Relaxed structures from a DFT study of cyclo[CH(SiCl)CHCHCHCH] adsorbed on Ni-terminated δ-Ni2Si(100) (axes b < a < c)

They can include metastable forms and reference structures, such as a clean host or a free molecule. Learned potentials proposed many of the starting structures, and made any amorphous part.

A slab (C5ClH5Ni48Si25), relaxed in rev-vdW-DF2 with the first 32 atoms held:
84
Lattice="10.2355 0 0 -0.551 10.2207 0 0 0 22.5" pbc="T T F"
Ni 0.311 1.679 6
Ni 7.85 4.234 6
Ni 5.154 6.789 6
Ni 2.457 9.344 6
Ni 4.737 0.949 6.646
Ni 2.041 3.504 6.646
Ni 9.58 6.059 6.646
Ni 6.883 8.614 6.646
Si 9.008 0.055 6.872
Si 6.311 2.61 6.872
Si 3.615 5.165 6.872
Si 0.918 7.72 6.872
Si 2.542 1.332 7.232
Si -0.155 3.887 7.232
Si 7.384 6.443 7.232
Si 4.687 8.998 7.232
Ni 8.507 2.226 7.459
Ni 5.81 4.782 7.459
Ni 3.114 7.337 7.459
Ni 0.417 9.892 7.459
Ni 6.777 0.401 8.104
Ni 4.081 2.956 8.104
Ni 1.384 5.511 8.104
Ni 8.923 8.067 8.104
Ni 0.762 2.154 8.508
Ni 8.3 4.709 8.508
Ni 5.604 7.264 8.508
Ni 2.907 9.819 8.508
Ni 9.268 0.329 9.154
Ni 6.571 2.884 9.154
Ni 3.874 5.439 9.154
Ni 1.178 7.994 9.154
Si 4.983 1.208 9.208
Si 2.288 3.794 9.356
Si 9.84 6.334 9.356
Si 7.16 8.877 9.358
Si 8.745 2.47 9.759
Si 6.04 5.033 9.759
Si 3.346 7.569 9.804
Si 0.636 10.137 9.804
Ni 2.767 1.596 9.877
Ni 0.078 4.135 9.949
Ni 7.619 6.688 9.95
Ni 4.938 9.237 9.878
Ni 1.793 5.958 10.539
Ni 9.347 8.499 10.539
Ni 7.289 0.798 10.607
Ni 4.45 3.489 10.606
Ni 7.893 4.279 10.977
Ni 0.27 1.721 11.077
Ni 5.197 6.752 11.076
Ni 2.449 9.336 11.092
Ni 4.677 0.886 11.382
Ni 2.048 3.45 11.6
Ni 9.564 6.043 11.587
Ni 6.827 8.62 11.602
Si 6.227 2.522 11.779
Si 2.51 1.285 12.174
Si 4.641 8.965 12.175
Si 8.877 0.025 12.328
Si -0.144 3.863 12.283
Si 3.591 5.035 12.324
Si 7.359 6.454 12.284
Ni 3.097 7.263 12.251
Si 0.856 7.655 12.31
Ni 0.343 9.872 12.251
Ni 8.421 2.297 12.398
Ni 5.885 4.701 12.396
Ni 1.375 5.464 12.893
Ni 8.876 8.056 12.894
Ni 6.569 0.501 12.997
Ni 4.187 2.757 12.993
Si 7.334 3.692 13.881
C 5.337 0.514 14.766
C 4.261 1.534 14.764
C 6.568 1.16 14.98
H 3.225 1.277 14.983
C 4.841 2.798 14.976
H 4.583 9.687 14.985
C 6.332 2.642 15.166
Cl 8.506 4.917 15.191
H 7.463 0.675 15.371
H 4.308 3.667 15.365
H 6.639 2.967 16.177

A slab (C5ClH5Ni48Si25), relaxed in rev-vdW-DF2 with the first 32 atoms held:
84
Lattice="10.2355 0 0 -0.551 10.2207 0 0 0 22.5" pbc="T T F"
Ni 0.311 1.679 6
Ni 7.85 4.234 6
Ni 5.154 6.789 6
Ni 2.457 9.344 6
Ni 4.737 0.949 6.646
Ni 2.041 3.504 6.646
Ni 9.58 6.059 6.646
Ni 6.883 8.614 6.646
Si 9.008 0.055 6.872
Si 6.311 2.61 6.872
Si 3.615 5.165 6.872
Si 0.918 7.72 6.872
Si 2.542 1.332 7.232
Si -0.155 3.887 7.232
Si 7.384 6.443 7.232
Si 4.687 8.998 7.232
Ni 8.507 2.226 7.459
Ni 5.81 4.782 7.459
Ni 3.114 7.337 7.459
Ni 0.417 9.892 7.459
Ni 6.777 0.401 8.104
Ni 4.081 2.956 8.104
Ni 1.384 5.511 8.104
Ni 8.923 8.067 8.104
Ni 0.762 2.154 8.508
Ni 8.3 4.709 8.508
Ni 5.604 7.264 8.508
Ni 2.907 9.819 8.508
Ni 9.268 0.329 9.154
Ni 6.571 2.884 9.154
Ni 3.874 5.439 9.154
Ni 1.178 7.994 9.154
Si 7.138 8.883 9.242
Si 4.991 1.234 9.341
Si 9.851 6.328 9.341
Si 2.299 3.777 9.351
Si 8.725 2.47 9.796
Si 6.047 5.023 9.769
Si 3.342 7.586 9.769
Si 0.649 10.123 9.796
Ni 2.779 1.578 9.932
Ni 0.078 4.137 9.932
Ni 7.633 6.68 9.884
Ni 4.911 9.259 9.884
Ni 7.158 0.855 10.576
Ni 4.553 3.427 10.574
Ni 1.828 6.009 10.574
Ni 9.356 8.472 10.576
Ni 5.182 6.819 10.979
Ni 0.315 1.683 11.053
Ni 7.825 4.253 11.08
Ni 2.477 9.32 11.08
Ni 6.848 8.577 11.414
Ni 4.726 0.928 11.575
Ni 1.966 3.425 11.571
Ni 9.56 6.047 11.574
Si 8.396 10.211 12.043
Si 3.486 5.029 12.111
Si 7.383 6.417 12.185
Si 4.662 8.995 12.185
Si 2.528 1.275 12.257
Ni 8.454 2.186 12.269
Si 6.224 2.543 12.309
Si 10.024 3.87 12.257
Si 0.856 7.629 12.309
Ni 0.379 9.837 12.269
Ni 5.75 4.841 12.391
Ni 3.176 7.28 12.39
Ni 4.012 2.91 12.911
Ni 1.342 5.44 12.911
Ni 6.797 0.241 12.977
Ni 8.762 8.078 12.976
Si 4.917 6.539 13.759
C 7.62 7.65 14.687
C 6.107 7.793 14.747
C 5.881 9.295 14.688
C 8.21 8.938 14.797
C 7.134 9.956 14.798
H 8.088 6.748 15.089
H 4.954 9.712 15.088
H 7.829 0.714 15.26
H 9.179 9.137 15.259
Cl 4.008 5.588 15.481
H 5.819 7.484 15.773

A slab (C5ClH5Ni48Si25), relaxed in rev-vdW-DF2 with the first 32 atoms held:
84
Lattice="10.2355 0 0 -0.551 10.2207 0 0 0 22.5" pbc="T T F"
Ni 0.311 1.679 6
Ni 7.85 4.234 6
Ni 5.154 6.789 6
Ni 2.457 9.344 6
Ni 4.737 0.949 6.646
Ni 2.041 3.504 6.646
Ni 9.58 6.059 6.646
Ni 6.883 8.614 6.646
Si 9.008 0.055 6.872
Si 6.311 2.61 6.872
Si 3.615 5.165 6.872
Si 0.918 7.72 6.872
Si 2.542 1.332 7.232
Si -0.155 3.887 7.232
Si 7.384 6.443 7.232
Si 4.687 8.998 7.232
Ni 8.507 2.226 7.459
Ni 5.81 4.782 7.459
Ni 3.114 7.337 7.459
Ni 0.417 9.892 7.459
Ni 6.777 0.401 8.104
Ni 4.081 2.956 8.104
Ni 1.384 5.511 8.104
Ni 8.923 8.067 8.104
Ni 0.762 2.154 8.508
Ni 8.3 4.709 8.508
Ni 5.604 7.264 8.508
Ni 2.907 9.819 8.508
Ni 9.268 0.329 9.154
Ni 6.571 2.884 9.154
Ni 3.874 5.439 9.154
Ni 1.178 7.994 9.154
Si 5.002 1.218 9.335
Si 2.307 3.768 9.297
Si 9.834 6.335 9.332
Si 7.143 8.898 9.346
Si 6.039 5.074 9.679
Si 8.748 2.478 9.788
Si 3.358 7.576 9.793
Si 0.647 10.139 9.791
Ni 2.798 1.593 9.921
Ni 0.094 4.123 9.895
Ni 7.612 6.709 9.923
Ni 4.936 9.251 9.94
Ni 7.265 0.872 10.569
Ni 4.613 3.482 10.629
Ni 1.778 5.939 10.57
Ni 9.321 8.51 10.594
Ni 7.686 4.228 10.973
Ni 2.511 9.399 11.03
Ni 0.334 1.717 11.064
Ni 5.195 6.7 11.12
Ni 2.139 3.493 11.537
Ni 9.476 5.909 11.538
Ni 4.709 0.939 11.568
Ni 6.885 8.64 11.589
Si 0.837 7.631 12.03
Si 6.25 2.519 12.139
Si 3.603 5.143 12.117
Si 0.023 3.795 12.197
Si 7.32 6.524 12.229
Ni 3.079 7.339 12.226
Ni 0.416 9.862 12.23
Si 8.961 0.006 12.333
Si 2.551 1.338 12.265
Si 4.686 8.987 12.272
Ni 8.502 2.292 12.388
Ni 5.92 4.773 12.778
Ni 6.738 0.394 12.915
Ni 4.106 2.953 13.025
Ni 1.33 5.533 12.981
Ni 8.983 7.946 13.015
Si 8.171 4.428 13.322
Cl 4.981 4.085 14.778
C 0.299 5.211 14.801
C 9.019 5.34 14.833
C 0.874 6.499 14.811
C 8.779 6.842 14.818
C -0.215 7.509 14.826
H 0.793 4.319 15.191
H 1.876 6.73 15.178
H 7.856 7.258 15.226
H -0.05 8.519 15.204
H 8.609 4.895 15.758

A slab (C5ClH5Ni48Si25), relaxed in rev-vdW-DF2 with the first 32 atoms held:
84
Lattice="10.2355 0 0 -0.551 10.2207 0 0 0 22.5" pbc="T T F"
Ni 0.311 1.679 6
Ni 7.85 4.234 6
Ni 5.154 6.789 6
Ni 2.457 9.344 6
Ni 4.737 0.949 6.646
Ni 2.041 3.504 6.646
Ni 9.58 6.059 6.646
Ni 6.883 8.614 6.646
Si 9.008 0.055 6.872
Si 6.311 2.61 6.872
Si 3.615 5.165 6.872
Si 0.918 7.72 6.872
Si 2.542 1.332 7.232
Si -0.155 3.887 7.232
Si 7.384 6.443 7.232
Si 4.687 8.998 7.232
Ni 8.507 2.226 7.459
Ni 5.81 4.782 7.459
Ni 3.114 7.337 7.459
Ni 0.417 9.892 7.459
Ni 6.777 0.401 8.104
Ni 4.081 2.956 8.104
Ni 1.384 5.511 8.104
Ni 8.923 8.067 8.104
Ni 0.762 2.154 8.508
Ni 8.3 4.709 8.508
Ni 5.604 7.264 8.508
Ni 2.907 9.819 8.508
Ni 9.268 0.329 9.154
Ni 6.571 2.884 9.154
Ni 3.874 5.439 9.154
Ni 1.178 7.994 9.154
Si 4.994 1.213 9.319
Si 2.29 3.785 9.343
Si 7.147 8.88 9.348
Si 9.838 6.328 9.365
Si 6.058 5.045 9.713
Si 8.747 2.492 9.762
Si 3.354 7.585 9.787
Si 0.658 10.144 9.789
Ni 2.791 1.6 9.935
Ni 7.623 6.686 9.948
Ni 4.933 9.244 9.94
Ni 0.073 4.132 9.967
Ni 7.248 0.855 10.508
Ni 1.776 5.982 10.52
Ni 9.365 8.494 10.526
Ni 4.53 3.494 10.636
Ni 2.519 9.412 11.036
Ni 0.291 1.71 11.067
Ni 7.776 4.244 11.07
Ni 5.198 6.71 11.077
Ni 4.733 0.939 11.551
Ni 2.032 3.452 11.575
Ni 9.535 6 11.603
Ni 6.834 8.586 11.572
Si 6.246 2.59 11.981
Si 3.565 5.12 12.076
Si 8.414 10.198 12.144
Ni 3.075 7.33 12.197
Ni 0.416 9.847 12.213
Si 2.54 1.315 12.273
Si -0.174 3.842 12.32
Si 7.357 6.418 12.267
Si 0.831 7.623 12.302
Si 4.67 8.984 12.291
Ni 8.455 2.21 12.382
Ni 5.82 4.775 12.704
Ni 6.771 0.398 12.887
Ni 1.374 5.455 12.86
Ni 8.872 8.04 12.874
Ni 4.089 2.899 13.034
Si 7.54 1.833 14.396
C 5.039 4.991 14.66
H 4.763 6.044 14.723
C 6.347 4.484 14.773
C 4.082 3.884 14.854
C 4.811 2.696 15.043
H 7.228 5.096 14.965
H 3.028 4.031 15.091
C 6.28 3.039 15.209
H 4.393 1.768 15.434
Cl 8.841 1.298 15.954
H 6.524 2.999 16.292

A slab (C5ClH5Ni48Si25), relaxed in rev-vdW-DF2 with the first 32 atoms held:
84
Lattice="10.2355 0 0 -0.551 10.2207 0 0 0 22.5" pbc="T T F"
Ni 0.311 1.679 6
Ni 7.85 4.234 6
Ni 5.154 6.789 6
Ni 2.457 9.344 6
Ni 4.737 0.949 6.646
Ni 2.041 3.504 6.646
Ni 9.58 6.059 6.646
Ni 6.883 8.614 6.646
Si 9.008 0.055 6.872
Si 6.311 2.61 6.872
Si 3.615 5.165 6.872
Si 0.918 7.72 6.872
Si 2.542 1.332 7.232
Si -0.155 3.887 7.232
Si 7.384 6.443 7.232
Si 4.687 8.998 7.232
Ni 8.507 2.226 7.459
Ni 5.81 4.782 7.459
Ni 3.114 7.337 7.459
Ni 0.417 9.892 7.459
Ni 6.777 0.401 8.104
Ni 4.081 2.956 8.104
Ni 1.384 5.511 8.104
Ni 8.923 8.067 8.104
Ni 0.762 2.154 8.508
Ni 8.3 4.709 8.508
Ni 5.604 7.264 8.508
Ni 2.907 9.819 8.508
Ni 9.268 0.329 9.154
Ni 6.571 2.884 9.154
Ni 3.874 5.439 9.154
Ni 1.178 7.994 9.154
Si 2.306 3.769 9.339
Si 9.837 6.33 9.3
Si 7.133 8.898 9.322
Si 4.992 1.219 9.355
Si 3.36 7.598 9.713
Si 8.745 2.481 9.783
Si 6.047 5.034 9.786
Si 0.663 10.14 9.772
Ni 0.099 4.154 9.927
Ni 7.627 6.707 9.897
Ni 4.915 9.247 9.941
Ni 2.775 1.572 9.952
Ni 7.178 0.868 10.523
Ni 4.53 3.367 10.511
Ni 1.893 6.003 10.649
Ni 9.353 8.569 10.597
Ni 0.349 1.682 11.044
Ni 7.914 4.298 11.038
Ni 5.078 6.822 11.077
Ni 2.46 9.266 11.075
Ni 9.573 6.061 11.531
Ni 6.849 8.565 11.543
Ni 4.685 0.9 11.592
Ni 1.988 3.502 11.57
Si 0.893 7.67 12.001
Si 8.929 0.006 12.11
Si 3.575 5.112 12.054
Ni 8.47 2.223 12.21
Ni 5.8 4.729 12.197
Si 7.347 6.408 12.201
Si 2.513 1.329 12.293
Si 6.226 2.512 12.295
Si -0.176 3.899 12.262
Si 4.663 8.969 12.26
Ni 0.398 9.903 12.422
Ni 3.119 7.334 12.706
Ni 6.755 0.345 12.865
Ni 4.031 2.946 12.851
Ni 1.315 5.521 13.046
Ni 8.873 8.008 12.962
Si 0.317 8.877 14.323
C 3.429 6.465 14.634
H 4.487 6.199 14.663
C 2.341 5.492 14.84
C 2.913 7.768 14.777
H 3.522 8.646 14.998
H 2.508 4.435 15.051
C 1.145 6.198 15.067
C 1.479 7.67 15.241
Cl 8.648 8.38 15.3
H 0.232 5.77 15.48
H 1.418 7.93 16.318
